Relaxed surfaces of AgZn2BO4 (I-4)

Miller indices refer to the conventional cell with roughly a = 4.4 Å, c = 8.8 Å. A slab's termination, or an adsorbate's site, needn't be the most stable one. Unless it was free, the lattice is the bulk crystal's, which may come from another functional.

A (102) slab (7 Ag, 7 B, 28 O and 14 Zn atoms), relaxed in r2SCAN with the first 24 atoms held:
56
Lattice="4.2967 0 0 0 12.5511 0 0 0 24.5149" pbc="T T F"
O 0.732 0.133 10.332
O 1.417 6.294 10.453
Ag 2.148 1.863 10.597
O 1.158 3.884 10.552
B 2.148 5.001 10.597
Zn 2.148 8.138 10.597
Zn 2.148 11.276 10.597
O 0.991 9.691 11.052
O 2.88 4.938 11.897
O 3.565 11.099 12.019
O 3.306 8.689 12.118
Zn 0 0.392 12.163
Zn 0 3.53 12.163
Ag 0 6.667 12.163
B 0 9.805 12.163
O 3.139 1.944 12.617
O 0.732 9.742 13.463
O 1.417 3.352 13.585
O 1.158 0.942 13.684
B 2.148 2.059 13.729
Zn 2.148 5.196 13.729
Zn 2.148 8.334 13.729
Ag 2.148 11.472 13.729
O 0.991 6.749 14.183
Ag 1.523 5.111 7.198
O 1.921 9.349 7.163
O 1.018 3.127 7.318
O 1.123 7.148 7.519
Zn 1.999 11.11 7.678
Zn 1.994 1.667 7.816
B 2.018 8.136 7.799
O 0.898 0.054 7.852
O 2.99 7.958 8.82
O 3.588 1.478 8.877
Ag 0.169 9.648 8.865
B 4.284 0.183 9.021
Zn 0.017 3.425 8.954
Zn 4.273 6.37 9.026
O 3.319 11.6 9.025
O 3.08 4.88 9.426
O 2.909 1.997 15.01
O 3.371 5.629 15.197
O 3.496 8.097 15.205
Zn 0.005 0.652 15.254
B 4.293 6.814 15.315
Zn 4.26 9.868 15.356
Ag 0.096 3.607 15.734
O 3.289 11.595 15.777
B 2.029 11.61 16.385
Zn 2.027 5.421 16.627
O 0.628 6.711 16.622
O 1.394 10.423 16.563
O 1.413 0.265 16.719
Zn 1.994 2.065 16.766
Ag 2.04 8.336 17.067
O 1.725 3.742 17.38

A (103) slab (5 Ag, 5 B, 20 O and 10 Zn atoms), relaxed in r2SCAN with the first 16 atoms held:
40
Lattice="4.2967 0 0 -2.1484 7.9032 0 0 0 26.477" pbc="T T F"
Zn 0 2.219 11.195
O 2.88 3.652 11.214
O 3.139 0.575 11.326
Ag 0 5.294 11.817
O -0.991 7.284 12.173
B 2.148 0.467 12.439
O 1.417 1.763 12.554
Zn 2.148 3.542 13.06
O 2.88 0.148 13.701
Zn 2.148 6.618 13.682
O 0.991 4.974 13.813
Ag 0 1.79 14.304
O -0.991 3.78 14.66
B 0 4.866 14.925
O -0.732 6.163 15.041
Zn 2.148 0.038 15.547
O 1.1 6.609 7.445
O 4.02 0.977 7.506
B 1.943 7.545 7.897
Zn -0.191 2.631 8.312
Zn -0.062 5.657 8.57
O 3.059 4.124 8.779
O -1.362 7.219 8.882
Ag 2.252 0.979 9.113
O 1.174 2.864 9.71
B 2.128 3.998 9.936
O 1.379 5.249 10.086
Zn 2.1 6.988 10.642
Zn 2.122 3.071 16.072
O 0.782 4.541 16.161
O 0.975 1.453 16.34
O 3.35 0.181 17.149
Ag 2.253 5.999 17.129
B -0.025 1.318 17.454
O 3.464 2.602 17.549
Zn -0.094 4.347 17.88
Zn -0.19 7.609 18.466
O 0.639 1.065 18.733
O -0.503 5.817 18.89
Ag 1.853 2.843 19.163
